Relaxed structures: amorphous Sb19Ge14Te67

A learned potential made each cell by melting and quenching, and DFT then relaxed it at 0 K.

A cell of the glass, with its volume free (Ge14Sb18Te65), relaxed in r2SCAN+rVV10:
97
Lattice="14.9058 0 0 0 14.9058 0 0 0 14.9058" pbc="T T T"
Te 2.171 10.614 0.526
Sb 9.307 4.95 0.728
Sb 7.301 0.53 0.823
Te 4.277 3.067 0.762
Te 2.137 0.496 1.203
Te 5.25 7.283 1.162
Te 0.147 8.317 1.174
Ge 0.369 2.401 1.787
Ge 0.078 13.773 1.846
Sb 3.136 5.524 2.086
Te 9.073 7.705 2.095
Te 11.354 3.947 2.491
Sb 3.99 9.527 2.452
Te 13.211 10.128 2.513
Te 7.134 3.581 2.62
Te 9.473 0.176 2.735
Te 13.343 0.77 2.664
Te 5.348 13.882 2.901
Te 1.826 7.995 3.534
Ge 6.732 6.444 3.704
Te 8.155 11.116 3.693
Te 0.013 11.879 3.732
Te 0.991 3.862 3.81
Sb 4.135 1.305 3.934
Sb 9.393 2.729 4.116
Te 12.619 6.757 4.442
Ge 10.08 7.512 4.487
Te 4.626 5.023 4.836
Sb 7.62 13.851 4.802
Ge 12.06 13.157 5.049
Te 5.814 8.909 5.167
Te 2.232 14.652 5.322
Sb 0.095 1.611 5.425
Ge 9.528 9.784 5.478
Te 8.626 5.77 5.841
Te 6.197 1.76 5.954
Te 12.338 4.345 6.148
Te 2.247 10.651 6.064
Te 10.21 14.669 6.464
Te 13.509 8.643 6.676
Te 11.422 11.069 6.696
Te 0.854 6.961 6.783
Te 4.516 7.042 6.782
Te 5.729 12.608 6.945
Te 13.916 13.885 7.012
Te 8.055 9.254 7.583
Te 1.255 3.07 7.738
Ge 14.361 4.98 7.673
Ge 0.846 12.093 7.83
Ge 5.637 0.1 7.889
Sb 8.843 12.819 8.25
Ge 10.954 6.4 8.269
Te 3.523 9.674 8.338
Ge 7.188 5.454 8.462
Te 12.226 2.041 8.663
Te 14.255 10.295 9.029
Ge 14.736 1.051 9.236
Sb 3.22 12.631 9.225
Te 3.516 0.602 9.323
Te 7.802 0.387 9.36
Te 5.458 3.626 9.498
Te 10.222 8.819 9.52
Te 9.448 4.581 9.64
Te 13.218 6.058 9.844
Te 2.143 6.161 9.963
Te 6.38 7.539 10.033
Sb 1.655 8.893 10.82
Te 5.963 11.68 10.773
Te 9.767 12.228 10.953
Sb 12.521 3.492 11.132
Te 13.342 13.833 11.107
Te 0.342 2.8 11.335
Sb 4.562 5.61 11.379
Sb 8.75 6.974 11.722
Te 1.861 12.126 11.68
Sb 7.613 2.805 11.94
Ge 7.513 13.613 11.925
Te 12.275 9.66 12.003
Ge 4.164 11.167 12.562
Sb 10.99 14.582 12.554
Te 5.614 0.888 12.742
Te 3.896 8.545 12.742
Te 14.431 8.111 12.913
Sb 0.023 0.264 13.034
Te 3.509 2.911 13.01
Te 6.927 5.147 13.423
Te 8.218 9.233 13.466
Te 11.19 6.128 13.691
Te 12.615 1.586 14.009
Te 9.353 2.143 14.248
Te 1.712 5.879 14.365
Sb 10.852 8.913 14.405
Te 14.103 12.622 14.582
Te 8.057 12.811 14.71
Te 11.055 12.778 14.772
Te 14.439 4.16 14.884
Te 4.452 12.272 14.863

A cell of the glass, with its volume free (Ge14Sb20Te69), relaxed in r2SCAN+rVV10:
103
Lattice="15.4399 0 0 0 15.4399 0 0 0 15.4399" pbc="T T T"
Te 13.252 8.874 0.001
Te 10.216 10.553 0.24
Te 3.83 0.896 0.418
Sb 1.342 14.756 0.958
Te 14.196 12.893 1.138
Te 11.453 0.306 1.299
Te 12.479 4.382 1.352
Te 6.436 9.901 1.561
Te 7.026 3.523 1.842
Te 1.452 9.849 1.97
Te 15.348 1.607 2.064
Ge 7.433 12.27 2.078
Te 10.01 12.22 2.455
Te 6.395 0.831 2.645
Sb 3.916 11.879 2.612
Te 10.684 6.396 2.691
Sb 10.471 2.512 2.773
Te 3.769 6.74 2.927
Te 15.092 6.502 3.046
Sb 13.567 15.082 3.047
Te 3.258 3.157 3.37
Te 12.765 9.847 3.486
Sb 15.193 11.602 3.478
Te 2.014 13.831 3.638
Te 6.084 13.35 4.004
Ge 2.538 8.683 4.072
Te 8.744 0.514 4.27
Te 7.252 4.626 4.334
Te 8.986 8.396 4.365
Ge 0.495 3.769 4.524
Sb 12.729 6.819 4.537
Te 12.235 1.818 4.929
Te 4.256 10.374 4.993
Sb 4.411 4.916 5.227
Sb 3.495 0.972 5.27
Ge 0.728 7.472 5.276
Te 9.495 11.544 5.559
Te 13.457 4.121 5.912
Te 0.671 1.314 5.962
Ge 12.297 10.035 6.04
Te 10.912 13.842 6.483
Te 1.467 5.393 6.626
Ge 10.335 8.517 6.554
Sb 7.905 2.006 6.664
Te 15.272 12.898 6.893
Te 14.435 8.576 7.096
Ge 12.772 12.196 7.201
Te 4.43 2.573 7.43
Te 3.352 13.842 7.445
Te 10.824 6.165 7.534
Te 10.517 2.407 7.669
Te 7.391 14.851 7.838
Te 7.734 6.269 7.877
Te 4.875 6.962 7.892
Te 8.825 10.142 7.984
Sb 5.103 11.765 8.099
Te 1.42 1.974 8.68
Sb 15.432 10.879 8.911
Te 3.042 10.04 9.054
Sb 5.112 0 9.404
Te 12.71 11.485 9.741
Te 14.293 2.187 9.797
Te 8.838 2.972 9.832
Te 13.077 15.147 9.882
Te 11.032 7.864 10.015
Te 13.812 6.866 10.381
Sb 4.459 7.662 10.577
Te 1.429 13.446 10.633
Sb 8.972 0.249 10.672
Sb 8.23 6.34 10.686
Te 5.635 12.811 10.702
Te 5.611 4.9 10.951
Te 1.324 5.895 10.981
Te 6.987 8.989 11.003
Te 2.889 2.261 11.469
Sb 2.907 11.257 11.873
Te 9.225 12.676 11.911
Te 6.64 0.912 12.018
Sb 14.196 13.59 11.996
Ge 0.618 3.5 12.313
Te 10.733 9.621 12.347
Te 0.332 9.92 12.264
Ge 2.195 15.386 12.523
Sb 10.913 0.925 12.762
Te 12.524 3.689 12.756
Ge 13.14 6.189 12.792
Ge 1.232 7.594 12.985
Te 15.243 0.352 13.608
Te 6.012 4.402 13.645
Te 11.216 13.703 13.594
Ge 11.534 7.72 13.847
Sb 4.393 14.367 13.88
Te 6.529 9.684 14.087
Ge 8.293 11.627 14.176
Te 3.447 7.957 14.27
Te 9.447 6.287 14.466
Te 9.169 2.095 14.694
Ge 10.856 4.11 14.737
Te 2.591 12.359 14.719
Te 14.954 6.63 14.822
Te 1.492 4.061 14.877
Sb 3.961 5.349 15.331
Te 7.313 13.75 15.365

A cell of the glass, with its volume free (Ge14Sb18Te65), relaxed in r2SCAN+rVV10:
97
Lattice="14.846 0 0 0 14.846 0 0 0 14.846" pbc="T T T"
Te 8.412 13.958 0.142
Te 5.51 11.128 0.172
Te 1.584 8.781 0.26
Ge 3.563 6.839 0.459
Te 1.516 1.16 0.685
Te 13.052 10.037 0.945
Ge 11.167 2.687 0.967
Te 10.742 11.56 1.121
Ge 7.076 9.059 1.256
Te 4.372 14.561 1.683
Te 7.201 2.479 1.8
Te 12.685 4.598 1.945
Te 1.967 5.259 2.033
Sb 3.118 10.431 1.956
Ge 6.626 12.905 2.004
Te 5.008 4.179 2.206
Te 8.523 6.294 2.264
Te 0.58 12.502 2.371
Te 4.885 8.166 2.633
Sb 12.507 14.158 2.655
Te 10.278 1.303 2.978
Te 0.08 7.036 3.142
Te 8.364 10.466 3.252
Te 14.345 1.146 3.987
Te 11.99 8.408 4.045
Sb 6.35 5.735 4.202
Ge 6.629 1.649 4.274
Sb 2.325 13.844 4.264
Sb 10.326 6.151 4.369
Sb 12.534 3.297 4.471
Te 1.655 8.945 4.62
Ge 14.434 10.961 4.578
Te 7.886 14.204 4.564
Te 4.552 11.921 4.65
Sb 2.318 3.306 4.927
Te 11.564 12.693 4.983
Te 14.546 5.153 5.536
Ge 7.279 9.533 5.584
Te 4.437 1.26 5.731
Te 7.721 3.605 5.702
Te 3.744 5.586 5.849
Te 0.795 12.699 6.334
Te 8.584 7.347 6.402
Ge 5.999 13.486 6.443
Sb 11.944 0.183 6.505
Ge 3.19 10.577 6.75
Te 5.174 8.69 6.872
Sb 11.196 8.928 6.85
Te 9.178 0.733 7.192
Te 8.02 11.549 7.257
Ge 1.566 2.644 7.468
Ge 5.27 3.84 7.532
Te 13.941 9.883 7.512
Te 11.784 6.322 7.845
Te 13.91 3.186 7.882
Te 2.348 0.331 8.464
Sb 14.71 7.168 8.623
Te 4.06 12.14 8.822
Te 12.924 13.925 8.923
Te 10.078 2.837 8.976
Te 2.946 4.246 9.077
Te 6.328 5.845 9.062
Te 2.598 8.194 9.098
Ge 6.395 11.173 9.43
Te 6.155 1.609 9.509
Te 9.915 9.456 9.69
Sb 10.166 13.674 9.908
Sb 12.874 10.882 10.044
Te 10.358 6.777 10.395
Te 0.147 4.788 10.52
Sb 3.502 1.735 10.726
Sb 7.423 3.816 10.749
Te 0.738 11.909 10.858
Te 7.038 9.066 11.021
Te 7.155 13.215 11.019
Te 13.698 8.217 11.132
Ge 4.181 6.22 11.213
Te 10.239 1.282 11.269
Te 0.289 1.28 11.624
Sb 1.704 8.957 11.713
Te 11.09 12.514 12.386
Te 3.931 13.958 12.434
Te 1.682 6.043 12.571
Te 4.727 8.56 12.612
Te 11.876 4.654 12.752
Te 8.432 6.901 12.803
Te 5.652 4.579 12.973
Sb 8.391 11.76 13.153
Ge 1.536 14.549 13.345
Te 0.213 12.304 13.577
Sb 14.441 2.845 13.935
Te 3.458 2.907 14.037
Te 9.582 3.956 14.168
Sb 5.516 0.881 14.282
Te 12.394 7.556 14.395
Te 12.493 0.903 14.453
Te 9.733 8.498 14.58

A cell of the glass, with its volume free (Ge14Sb20Te69), relaxed in r2SCAN+rVV10:
103
Lattice="15.3326 0 0 0 15.3326 0 0 0 15.3326" pbc="T T T"
Te 13.797 0.851 0.041
Sb 11.876 9.745 0.187
Ge 4.107 12.968 0.229
Te 2.501 7.643 0.252
Sb 0.847 10.079 0.441
Te 5.958 9.434 0.469
Sb 15.296 6.278 0.616
Sb 8.267 0.45 0.712
Sb 8.094 11.576 0.994
Te 5.469 4.773 1.093
Te 12.152 5.474 1.144
Te 2.485 14.954 1.223
Ge 3.579 2.564 1.306
Te 14.332 12.514 1.322
Te 9.697 2.61 1.776
Te 10.011 13.862 1.833
Te 14.189 8.615 1.972
Sb 7.257 7.44 2.097
Te 2.764 10.908 2.361
Te 10.056 8.303 2.55
Te 6.07 12.914 2.772
Te 6.133 1.057 3
Te 0.706 5.05 3.121
Sb 3.375 6.544 3.092
Sb 1.195 13.156 3.128
Ge 6.205 3.743 3.415
Te 10.694 10.732 3.69
Te 10.42 1.288 4.221
Te 5.626 8.499 4.167
Te 8.275 5.11 4.259
Te 2.084 1.771 4.639
Te 12.057 3.739 4.711
Te 1.238 7.467 4.702
Ge 7.829 0.494 4.923
Te 15.053 0.288 4.993
Te 4.4 4.556 5.21
Te 12.604 13.301 5.156
Te 7.294 13.267 5.27
Te 14.938 11.48 5.569
Te 2.387 10.126 5.725
Te 12.943 6.668 5.785
Te 3.348 13.242 5.809
Ge 6.475 6.441 5.859
Sb 11.532 9.555 6.164
Te 8.871 8.551 6.478
Ge 10.761 5.08 6.688
Te 6.797 1.967 6.807
Te 3.47 0.552 6.926
Te 0.52 4.089 7.004
Sb 0.859 13.706 7.019
Sb 13.381 2.203 7.103
Te 10.837 12.274 7.11
Te 10.768 0.587 7.32
Sb 9.171 2.759 8.084
Sb 14.226 6.11 8.291
Ge 2.754 9.945 8.306
Te 5.401 10.318 8.279
Te 9.369 6.932 8.628
Te 7.523 14.405 8.587
Te 12.18 4.158 8.967
Te 5.508 6.163 9.025
Te 1.896 7.62 9.214
Sb 12.848 12.173 9.152
Sb 1.511 2.471 9.255
Te 12.617 9.341 9.261
Te 14.625 0.685 9.356
Te 4.912 14.74 9.48
Te 1.713 11.873 9.729
Te 8.466 12.024 9.849
Ge 5.95 8.49 10.068
Te 5.358 2.52 10.374
Sb 8.152 1.746 10.657
Te 8.517 8.554 10.792
Te 10.89 13.028 10.96
Te 0.752 4.402 11.142
Ge 6.124 4.904 11.216
Sb 4.143 11.93 11.28
Te 8.774 4.453 11.445
Ge 13.678 8.631 11.593
Te 0.977 8.44 11.651
Te 11.365 1.8 11.815
Te 4.438 9.179 12.136
Te 2.001 0.57 12.255
Sb 14.38 1.314 12.347
Te 13.864 13.838 12.317
Te 12.628 6.364 12.406
Sb 2.93 3.214 12.763
Te 5.169 6.185 13.211
Te 9.844 15.328 13.32
Te 13.693 10.488 13.387
Ge 7.188 8.575 13.489
Te 2.439 11.948 13.631
Te 5.14 14.743 13.576
Te 9.488 10.509 13.741
Te 7.42 12.884 13.844
Te 11.677 3.704 14.175
Ge 8.938 3.999 14.196
Te 8.962 6.693 14.644
Ge 11.567 7.237 14.639
Te 5.463 2.038 14.653
Sb 12.087 13.971 14.748
Ge 0.38 14.189 14.784
Te 1.435 3.429 15.155

A cell of the glass, with its volume free (Ge14Sb18Te65), relaxed in r2SCAN+rVV10:
97
Lattice="15.0278 0 0 0 15.0278 0 0 0 15.0278" pbc="T T T"
Te 8.678 2.808 0.127
Te 2.647 5.283 0.126
Te 13.031 6.616 0.235
Te 4.732 10.414 0.267
Sb 1.961 11.738 0.51
Te 5.365 1.859 0.798
Te 10.53 13.985 0.816
Te 14.282 13.133 0.863
Ge 3.321 0.278 0.999
Te 6.807 6.407 1.139
Ge 7.835 14.852 1.218
Te 1.241 1.73 1.651
Sb 10.556 5.03 1.949
Te 0.076 5.48 1.988
Te 10.392 9.578 1.998
Sb 12.312 0.754 2.299
Ge 12.585 8.235 2.274
Sb 4.356 7.249 2.454
Te 14.724 9.603 2.677
Te 6.994 12.657 2.837
Te 3.405 13.45 2.835
Te 10.381 2.577 3.334
Ge 1.358 7.527 3.352
Te 3.464 4.654 3.484
Te 8.188 5.52 3.518
Te 5.892 1.922 3.574
Sb 0.931 14.714 3.614
Sb 10.004 12.27 3.84
Te 12.309 6.189 4.004
Ge 7.057 14.722 4.44
Te 5.885 8.234 4.597
Te 2.497 10.605 4.77
Te 12.754 12.138 4.826
Te 13.712 2.289 5.048
Te 9.647 14.909 5.178
Te 2.706 1.07 5.357
Sb 9.977 7.082 5.444
Te 0.506 6.976 5.885
Te 8.628 10.826 5.872
Sb 15.007 9.826 6.039
Te 3.642 5.048 6.199
Sb 3.804 8.64 6.485
Te 6.149 3.864 6.589
Te 5.737 14.253 6.637
Ge 0.591 1.593 6.701
Te 10.192 4.618 6.827
Sb 12.145 13.915 6.907
Ge 12.808 3.983 7.118
Te 12.268 8.435 7.172
Te 0.071 14.115 7.537
Ge 10.383 10.164 7.677
Sb 2.963 12.168 7.659
Te 7.544 6.474 7.876
Sb 8.177 13.917 8.054
Te 5.166 10.461 8.212
Te 11.972 1.765 8.479
Te 1.747 3.077 8.569
Sb 5.41 2.034 8.669
Te 0.834 10.58 8.675
Te 8.255 1.735 8.765
Te 11.358 12.168 9.08
Te 5.061 6.807 9.169
Te 8.715 8.864 9.308
Te 13.701 5.172 9.805
Sb 11.408 6.987 9.957
Te 3.264 13.703 10.126
Ge 0.768 14.423 10.128
Te 6.811 12.97 10.334
Te 2.059 7.186 10.528
Te 0.331 1.901 10.627
Te 5.011 4.2 10.578
Ge 8.716 11.156 10.886
Te 11.747 3.102 10.953
Te 13.011 8.879 11.314
Te 7.914 4.965 11.366
Te 9.664 1.023 11.642
Te 14.003 13.489 11.762
Sb 15.006 6.285 12.242
Te 5.407 1.724 12.404
Te 10.55 5.594 12.518
Te 7.188 9.51 12.495
Sb 4.334 10.491 12.516
Ge 3.452 7.943 12.631
Ge 7.788 2.702 12.669
Te 1.137 10.587 12.973
Te 10.376 11.838 13.007
Te 1.414 3.766 13.119
Te 5.009 6.052 13.6
Ge 12.061 9.74 13.732
Te 2.87 13.881 13.849
Te 7.051 13.833 13.909
Sb 0.025 0.029 14.023
Ge 10.5 1.097 14.225
Te 10.207 7.812 14.403
Te 1.517 8.106 14.412
Sb 7.97 11.277 14.635
Te 12.801 2.186 14.879

A cell of the glass, with its volume free (Ge14Sb20Te69), relaxed in r2SCAN+rVV10:
103
Lattice="15.2674 0 0 0 15.2674 0 0 0 15.2674" pbc="T T T"
Te 14.813 2.251 0.218
Te 11.748 15.136 0.29
Te 11.5 10.965 0.524
Ge 5.995 5.275 0.706
Sb 9.965 1.969 0.777
Ge 6.067 8.937 0.772
Ge 13.641 4.367 1.061
Sb 14.758 11.98 1.105
Ge 10.182 5.737 1.162
Te 3.318 2.426 1.33
Te 2.054 13.294 1.447
Ge 9.812 13.487 1.472
Te 5.652 14.28 1.487
Sb 13.548 7.98 1.67
Sb 3.486 5.439 1.788
Te 3.732 8.546 1.946
Sb 6.245 1.606 2.385
Te 11.491 3.67 2.519
Te 7.781 4.818 2.572
Te 15.043 5.805 2.739
Te 7.682 8.49 2.814
Te 8.973 0.639 3.075
Te 11.138 7.345 3.197
Sb 11.482 10.439 3.46
Te 13.769 14.514 3.502
Te 2.46 1.156 3.679
Te 14.365 9.882 3.726
Te 8.398 11.076 3.721
Te 11.256 13.355 3.847
Te 5.338 11.659 3.868
Sb 5.191 8.603 4.509
Te 5.066 5.398 4.6
Te 2.565 11.869 4.638
Te 5.268 1.068 5.071
Ge 1.696 2.843 5.541
Te 14.353 2.932 5.473
Te 2.2 9.33 5.549
Te 2.443 5.367 5.698
Te 8.179 3.742 6.132
Te 14.6 13.771 6.136
Te 8.392 7.753 6.534
Sb 5.686 12.851 6.528
Te 8.6 13.069 6.484
Sb 11.235 7.287 6.579
Te 11.491 10.194 6.585
Te 7.702 0.972 6.715
Te 10.705 4.052 7.009
Te 14.626 7.491 7.136
Ge 11.892 13.218 7.133
Te 11.404 0.618 7.157
Ge 8.65 10.323 7.26
Te 2.229 1.214 7.522
Sb 14.454 1.068 7.61
Te 5.864 10.307 7.596
Te 14.732 10.296 8.182
Te 4.964 3.906 8.492
Sb 2.2 9.554 8.504
Sb 4.612 6.666 8.568
Te 2.954 12.225 8.645
Ge 2.255 3.887 8.864
Ge 13.79 6.512 9.407
Te 0.32 12.94 9.402
Te 11.227 7.174 9.475
Ge 12.014 10.242 9.561
Te 10.182 1.051 9.68
Te 14.083 3.949 9.683
Te 12.447 12.925 9.736
Sb 10.683 4.064 9.94
Te 9.152 10.197 9.944
Te 6.254 13.704 9.97
Sb 6.737 1.276 10.178
Te 2.348 6.457 10.307
Sb 9.061 13.01 10.29
Te 6.485 7.597 10.516
Te 7.989 4.56 10.724
Te 4.836 9.843 10.824
Te 4.083 0.585 11.1
Te 14.458 0.859 11.506
Te 2.444 2.886 11.537
Te 14.748 7.819 11.494
Te 12.55 9.391 12.123
Sb 11.717 0.388 12.304
Sb 0.224 11.141 12.406
Sb 4.041 5.17 12.452
Te 8.325 0.955 12.617
Te 2.813 12.452 12.688
Sb 14.428 3.431 12.794
Te 3.315 8.799 12.902
Te 9.515 12.461 13.021
Te 11.57 3.111 13.128
Ge 8.063 10.188 13.148
Ge 8.397 3.627 13.266
Te 14.284 13.291 13.773
Te 4.971 14.949 14.149
Te 5.772 3.259 14.329
Te 6.734 7.128 14.268
Sb 2.058 14.713 14.259
Te 2.119 5.656 14.449
Te 12.742 6.009 14.544
Ge 3.329 10.799 14.815
Te 9.678 8.956 14.985
Te 0.451 9.671 14.964
Te 6.226 11.274 14.965
